Relaxed surfaces of Nb2S5 (P321)

Miller indices refer to the conventional cell with roughly a = 6.4 Å, c = 5.7 Å. A slab's termination, or an adsorbate's site, needn't be the most stable one. Unless it was free, the lattice is the bulk crystal's, which may come from another functional.

A (0001) slab (6 Nb and 15 S atoms), relaxed in r2SCAN+D4 with the first 9 atoms held:
21
Lattice="6.5799 0 0 -3.29 5.6984 0 0 0 32.1403" pbc="T T F"
S 0 3.799 12.991
S 3.29 1.899 13.27
Nb 3.29 1.899 15.412
S 2.084 0 16.07
S -1.042 1.805 16.07
S 2.248 3.893 16.07
Nb 0 3.799 16.728
S 0 3.799 18.871
S 3.29 1.899 19.149
S 3.29 1.899 7.334
Nb 3.29 1.899 9.47
S -1.034 1.828 10.123
S 2.224 3.889 10.123
S -1.19 5.68 10.123
Nb 0 3.799 10.848
Nb 3.29 1.899 21.292
S 2.1 0.019 22.017
S 5.514 1.809 22.017
S 2.256 3.87 22.017
Nb 0 3.799 22.67
S 0 3.799 24.806

A (10-10) slab (6 Nb and 15 S atoms), relaxed in r2SCAN+D4 with the first 7 atoms held:
21
Lattice="6.5799 0 0 0 5.8797 0 0 0 30.0701" pbc="T T F"
S 5.374 0 13.088
S 2.248 0 14.893
Nb 0 0.658 14.988
S 0 2.8 14.988
S 3.29 3.079 16.887
Nb 3.29 5.222 16.887
S 5.538 0 16.982
S 2.901 2.268 8.739
S 5.484 5.742 9.276
Nb 3.87 1.256 10.354
Nb 6.546 5.093 11.209
S 2.156 5.8 11.299
S 6.578 2.775 11.354
S 4.537 3.047 11.825
S 2.126 0.141 18.761
S 1.744 2.714 20.623
Nb 2.82 4.74 20.583
S 5.118 4.655 20.705
Nb 0.324 3.913 22.068
S 1.87 5.673 22.458
S 6.483 2.744 23.823
